Relaxed crystal structures

TmMg2 (P63/mmc), relaxed in r2SCAN:
{"group": "P6_3/mmc", "cell": {"a": 5.978, "c": 9.732}, "sites": [["Tm", "4f", "1/3", "2/3", 0.0634], ["Mg", "2a", 0, 0, 0], ["Mg", "6h", 0.829, 0.658, 0.25]]}

TmMg2 (I4/mmm), relaxed in r2SCAN:
{"group": "I4/mmm", "cell": {"a": 3.373, "c": 39.722}, "sites": [["Tm", "2a", 0, 0, 0], ["Tm", "4e", 0, 0, 0.2179], ["Mg", "4e", 0, 0, 0.4419], ["Mg", "4e", 0, 0, 0.1081], ["Mg", "4e", 0, 0, 0.3416]]}

TmMg2 (Cmcm), relaxed in r2SCAN:
{"group": "Cmcm", "cell": {"a": 4.985, "b": 36.242, "c": 4.99}, "sites": [["Tm", "4c", 0, 0.0329, 0.25], ["Tm", "4c", 0, 0.4674, 0.25], ["Tm", "4c", 0, 0.8003, 0.25], ["Mg", "4c", 0, 0.9045, 0.25], ["Mg", "4c", 0, 0.5933, 0.25], ["Mg", "4c", 0, 0.1437, 0.25], ["Mg", "4c", 0, 0.3563, 0.25], ["Mg", "4c", 0, 0.699, 0.25], ["Mg", "4c", 0, 0.25, 0.25]]}

LuMg2 (Cmcm), relaxed in r2SCAN:
{"group": "Cmcm", "cell": {"a": 4.935, "b": 36.511, "c": 4.924}, "sites": [["Lu", "4c", 0, 0.0321, 0.25], ["Lu", "4c", 0, 0.4682, 0.25], ["Lu", "4c", 0, 0.8009, 0.25], ["Mg", "4c", 0, 0.9056, 0.25], ["Mg", "4c", 0, 0.5919, 0.25], ["Mg", "4c", 0, 0.1433, 0.25], ["Mg", "4c", 0, 0.3566, 0.25], ["Mg", "4c", 0, 0.6987, 0.25], ["Mg", "4c", 0, 0.2501, 0.25]]}
